Relaxed surfaces of MgPCaCl (P63mc)

Miller indices refer to the conventional cell with roughly a = 4.2 Å, c = 12.4 Å. A slab's termination, or an adsorbate's site, needn't be the most stable one. Unless it was free, the lattice is the bulk crystal's, which may come from another functional.

A (0001) slab (2 Ca, 2 Cl, 2 Mg and 2 P atoms), relaxed in r2SCAN with the first 3 atoms held:
8
Lattice="4.1124 0 0 -2.0562 3.5614 0 0 0 25.8772" pbc="T T F"
Cl 0 0 11.691
Mg 0 0 14.186
P 0 2.374 15.111
Mg 0 0 7.705
P 2.056 1.187 8.474
Ca 0 2.374 10.241
Ca 2.056 1.187 16.917
Cl 0 0 18.296

A (0001) slab (8 Ca, 8 Cl, 8 Mg and 8 P atoms), relaxed in r2SCAN with the first 8 atoms held:
32
Lattice="8.2248 0 0 -4.1124 7.1229 0 0 0 28.3728" pbc="T T F"
Ca 2.056 1.187 12.54
Ca 6.169 1.187 12.54
Ca 0 4.749 12.54
Ca 4.112 4.749 12.54
Cl 0 0 14.186
Cl 4.112 0 14.186
Cl -2.056 3.561 14.186
Cl 2.056 3.561 14.186
Cl 0 0 7.541
Mg 0 0 9.8
Mg -2.027 3.578 10.086
Mg 2.027 3.578 10.086
Mg 0 7.089 10.086
P 4.112 2.374 10.823
P 0 2.37 10.918
P -2.06 5.938 10.918
P 2.06 5.938 10.918
Mg 4.112 0.058 16.72
Mg 2.107 3.532 16.72
Mg 6.118 3.532 16.72
Mg 0 0 16.763
P 0 4.749 17.441
P 2.044 1.18 17.665
P 6.181 1.18 17.665
P 4.112 4.763 17.665
Ca 0 2.536 19.195
Ca -1.916 5.855 19.195
Ca 1.916 5.855 19.195
Ca 4.112 2.374 19.401
Cl -2.005 3.591 20.788
Cl 2.005 3.591 20.788
Cl 0 7.063 20.788
